Relaxed crystal structures

Y4PI5 (C2/m), relaxed in r2SCAN+rVV10:
{"group": "C2/m", "cell": {"a": 18.702, "b": 4.113, "c": 8.59, "beta": 103.13}, "sites": [["Y", "4i", 0.1443, 0, 0.0731], ["Y", "4i", 0.5, 0, 0.2064], ["P", "2a", 0, 0, 0], ["I", "2c", 0, 0, 0.5], ["I", "4i", 0.3283, 0, 0.1781], ["I", "4i", 0.3319, 0, 0.6554]]}

Y2Ni2Si2I (I4/mmm), relaxed in r2SCAN+rVV10:
{"group": "I4/mmm", "cell": {"a": 3.922, "c": 19.176}, "sites": [["I", "2a", 0, 0, 0], ["Y", "4e", 0, 0, 0.365], ["Ni", "4d", 0, 0.5, 0.25], ["Si", "4e", 0, 0, 0.1898]]}

CsY6Ni3Si3Cl6 (P-62m), relaxed in r2SCAN+rVV10:
{"group": "P-62m", "cell": {"a": 6.847, "c": 12.365}, "sites": [["Cs", "1a", 0, 0, 0], ["Si", "1b", 0, 0, 0.5], ["Si", "2d", "1/3", "2/3", 0.5], ["Ni", "3g", 0.3334, 0, 0.5], ["Cl", "6i", 0.3338, 0, 0.2097], ["Y", "6i", 0.6665, 0, 0.3533]]}

CsY14Ni7Si7Cl14 (P-6), relaxed in r2SCAN+rVV10:
{"group": "P-6", "cell": {"a": 10.49, "c": 12.256}, "sites": [["Cs", "1a", 0, 0, 0], ["Si", "1b", 0, 0, 0.5], ["Si", "3k", 0.2851, 0.8564, 0.5], ["Si", "3k", 0.7134, 0.1426, 0.5], ["Ni", "1d", "1/3", "2/3", 0.5], ["Ni", "3k", 0.1908, 0.2382, 0.5], ["Ni", "3k", 0.4757, 0.0951, 0.5], ["Cl", "2h", "1/3", "2/3", 0.2143], ["Cl", "6l", 0.1896, 0.2368, 0.2117], ["Cl", "6l", 0.4744, 0.0948, 0.2137], ["Y", "2i", "2/3", "1/3", 0.3502], ["Y", "6l", 0.8088, 0.7608, 0.3528], ["Y", "6l", 0.5226, 0.9047, 0.351]]}

CsY21Ni14Si14Cl14 (P-3), relaxed in r2SCAN+rVV10:
{"group": "P-3", "cell": {"a": 10.511, "c": 16.24}, "sites": [["Cs", "1a", 0, 0, 0], ["Y", "1b", 0, 0, 0.5], ["Y", "6g", 0.286, 0.8572, 0.4999], ["Y", "2c", 0, 0, 0.271], ["Y", "6g", 0.2869, 0.8575, 0.2674], ["Y", "6g", 0.7142, 0.1437, 0.2675], ["Ni", "2d", "1/3", "2/3", 0.3804], ["Ni", "6g", 0.1904, 0.238, 0.3801], ["Ni", "6g", 0.4766, 0.0952, 0.3803], ["Si", "2d", "2/3", "1/3", 0.3784], ["Si", "6g", 0.8089, 0.761, 0.3789], ["Si", "6g", 0.5242, 0.9048, 0.378], ["Cl", "2d", "1/3", "2/3", 0.1642], ["Cl", "6g", 0.1881, 0.2351, 0.1626], ["Cl", "6g", 0.4752, 0.0951, 0.1637]]}

CsY21B28Cl14 (P-3), relaxed in r2SCAN+rVV10:
{"group": "P-3", "cell": {"a": 8.983, "c": 16.861}, "sites": [["Cs", "1a", 0, 0, 0], ["Y", "1b", 0, 0, 0.5], ["Y", "6g", 0.2857, 0.8571, 0.5], ["Y", "2c", 0, 0, 0.2796], ["Y", "6g", 0.2863, 0.8574, 0.279], ["Y", "6g", 0.7142, 0.1434, 0.279], ["B", "2d", "1/3", "2/3", 0.3866], ["B", "6g", 0.1905, 0.2382, 0.3863], ["B", "6g", 0.4763, 0.0953, 0.3865], ["B", "2d", "2/3", "1/3", 0.3849], ["B", "6g", 0.8095, 0.7618, 0.3848], ["B", "6g", 0.5239, 0.9047, 0.3848], ["Cl", "2d", "1/3", "2/3", 0.1678], ["Cl", "6g", 0.1911, 0.2388, 0.1669], ["Cl", "6g", 0.4758, 0.0951, 0.1673]]}

CsY14Zr7Ni14Si14Cl14 (P-3), relaxed in r2SCAN+rVV10:
{"group": "P-3", "cell": {"a": 10.439, "c": 15.775}, "sites": [["Cs", "1a", 0, 0, 0], ["Zr", "1b", 0, 0, 0.5], ["Zr", "6g", 0.2866, 0.8567, 0.4999], ["Y", "2c", 0, 0, 0.2787], ["Y", "6g", 0.2872, 0.8576, 0.2746], ["Y", "6g", 0.7143, 0.1437, 0.2747], ["Ni", "2d", "1/3", "2/3", 0.4001], ["Ni", "6g", 0.1903, 0.238, 0.4007], ["Ni", "6g", 0.4767, 0.0951, 0.3999], ["Si", "2d", "2/3", "1/3", 0.3892], ["Si", "6g", 0.8087, 0.7609, 0.3901], ["Si", "6g", 0.5243, 0.9048, 0.3889], ["Cl", "2d", "1/3", "2/3", 0.1688], ["Cl", "6g", 0.1881, 0.2351, 0.1678], ["Cl", "6g", 0.4755, 0.0952, 0.1684]]}

KY14Zr7Ni14Si14Cl14 (P-3), relaxed in r2SCAN+rVV10:
{"group": "P-3", "cell": {"a": 10.437, "c": 14.663}, "sites": [["K", "1a", 0, 0, 0], ["Zr", "1b", 0, 0, 0.5], ["Zr", "6g", 0.2888, 0.8555, 0.5], ["Y", "2c", 0, 0, 0.2653], ["Y", "6g", 0.288, 0.8583, 0.2567], ["Y", "6g", 0.715, 0.1441, 0.2568], ["Ni", "2d", "1/3", "2/3", 0.391], ["Ni", "6g", 0.1902, 0.2376, 0.3953], ["Ni", "6g", 0.4775, 0.095, 0.3909], ["Si", "2d", "2/3", "1/3", 0.3792], ["Si", "6g", 0.8074, 0.7594, 0.3831], ["Si", "6g", 0.5249, 0.9046, 0.3794], ["Cl", "2d", "1/3", "2/3", 0.1427], ["Cl", "6g", 0.1867, 0.2337, 0.1434], ["Cl", "6g", 0.476, 0.0953, 0.1422]]}

RbY21Ni14Si14Cl14 (P-3), relaxed in r2SCAN+rVV10:
{"group": "P-3", "cell": {"a": 10.498, "c": 15.697}, "sites": [["Rb", "1a", 0, 0, 0], ["Y", "1b", 0, 0, 0.5], ["Y", "6g", 0.2862, 0.8572, 0.4999], ["Y", "2c", 0, 0, 0.2632], ["Y", "6g", 0.2871, 0.8576, 0.2583], ["Y", "6g", 0.7142, 0.1438, 0.2585], ["Ni", "2d", "1/3", "2/3", 0.3759], ["Ni", "6g", 0.1903, 0.238, 0.3758], ["Ni", "6g", 0.4767, 0.0952, 0.376], ["Si", "2d", "2/3", "1/3", 0.3738], ["Si", "6g", 0.8087, 0.7608, 0.3744], ["Si", "6g", 0.5242, 0.9047, 0.3731], ["Cl", "2d", "1/3", "2/3", 0.1515], ["Cl", "6g", 0.1878, 0.2346, 0.15], ["Cl", "6g", 0.4754, 0.0952, 0.1511]]}

RbY21Co14Si14Cl14 (P-3), relaxed in r2SCAN+rVV10:
{"group": "P-3", "cell": {"a": 10.309, "c": 16.155}, "sites": [["Rb", "1a", 0, 0, 0], ["Y", "1b", 0, 0, 0.5], ["Y", "6g", 0.2864, 0.8573, 0.4999], ["Y", "2c", 0, 0, 0.2607], ["Y", "6g", 0.2872, 0.8577, 0.2565], ["Y", "6g", 0.7143, 0.1439, 0.2566], ["Co", "2d", "1/3", "2/3", 0.3711], ["Co", "6g", 0.1901, 0.2379, 0.3707], ["Co", "6g", 0.4767, 0.0953, 0.371], ["Si", "2d", "2/3", "1/3", 0.374], ["Si", "6g", 0.8089, 0.7609, 0.3748], ["Si", "6g", 0.5243, 0.9048, 0.3734], ["Cl", "2d", "1/3", "2/3", 0.1489], ["Cl", "6g", 0.1882, 0.2353, 0.1475], ["Cl", "6g", 0.4753, 0.095, 0.1484]]}

RbY21Ni14Si14Cl14 (R-3), relaxed in r2SCAN+rVV10:
{"group": "R-3", "cell": {"a": 10.507, "c": 46.551}, "sites": [["Rb", "3a", 0, 0, 0], ["Y", "3b", 0, 0, 0.5], ["Y", "18f", 0.2855, 0.8569, 0.5], ["Y", "6c", 0, 0, 0.4184], ["Y", "18f", 0.2842, 0.8552, 0.4187], ["Y", "18f", 0.7147, 0.1417, 0.4193], ["Ni", "6c", "1/3", "2/3", 0.4583], ["Ni", "18f", 0.1909, 0.2381, 0.4582], ["Ni", "18f", 0.4759, 0.0951, 0.458], ["Si", "6c", "2/3", "1/3", 0.4576], ["Si", "18f", 0.8093, 0.7625, 0.4575], ["Si", "18f", 0.5232, 0.9046, 0.4576], ["Cl", "6c", "1/3", "2/3", 0.3826], ["Cl", "18f", 0.1924, 0.2387, 0.3826], ["Cl", "18f", 0.4769, 0.0962, 0.3822]]}

RbY21Ni14Si14Cl14 (P-3), relaxed in r2SCAN+rVV10:
{"group": "P-3", "cell": {"a": 10.347, "c": 16.133}, "sites": [["Rb", "1a", 0, 0, 0], ["Y", "1b", 0, 0, 0.5], ["Y", "6g", 0.2859, 0.8571, 0.4999], ["Y", "2c", 0, 0, 0.2589], ["Y", "6g", 0.2873, 0.8576, 0.2548], ["Y", "6g", 0.7141, 0.1439, 0.2548], ["Si", "2d", "1/3", "2/3", 0.3767], ["Si", "6g", 0.1912, 0.2391, 0.3767], ["Si", "6g", 0.4763, 0.0953, 0.3767], ["Ni", "2d", "2/3", "1/3", 0.3652], ["Ni", "6g", 0.8094, 0.7617, 0.3658], ["Ni", "6g", 0.5235, 0.9047, 0.365], ["Cl", "2d", "1/3", "2/3", 0.1489], ["Cl", "6g", 0.1881, 0.235, 0.1477], ["Cl", "6g", 0.4754, 0.095, 0.1485]]}

RbY21Ni14Si14Cl14 (P-6), relaxed in r2SCAN+rVV10:
{"group": "P-6", "cell": {"a": 10.462, "c": 15.661}, "sites": [["Rb", "1a", 0, 0, 0], ["Si", "2g", 0, 0, 0.3706], ["Si", "6l", 0.2852, 0.8565, 0.3705], ["Si", "6l", 0.7134, 0.1427, 0.3702], ["Ni", "2h", "1/3", "2/3", 0.3771], ["Ni", "6l", 0.1909, 0.2382, 0.3763], ["Ni", "6l", 0.4757, 0.0952, 0.377], ["Cl", "2h", "1/3", "2/3", 0.1477], ["Cl", "6l", 0.1897, 0.237, 0.1464], ["Cl", "6l", 0.4742, 0.0946, 0.1475], ["Y", "2i", "2/3", "1/3", 0.2539], ["Y", "6l", 0.8084, 0.7603, 0.2568], ["Y", "6l", 0.5219, 0.9044, 0.255], ["Y", "1f", "2/3", "1/3", 0.5], ["Y", "3k", 0.8098, 0.7619, 0.5], ["Y", "3k", 0.5237, 0.9049, 0.5]]}
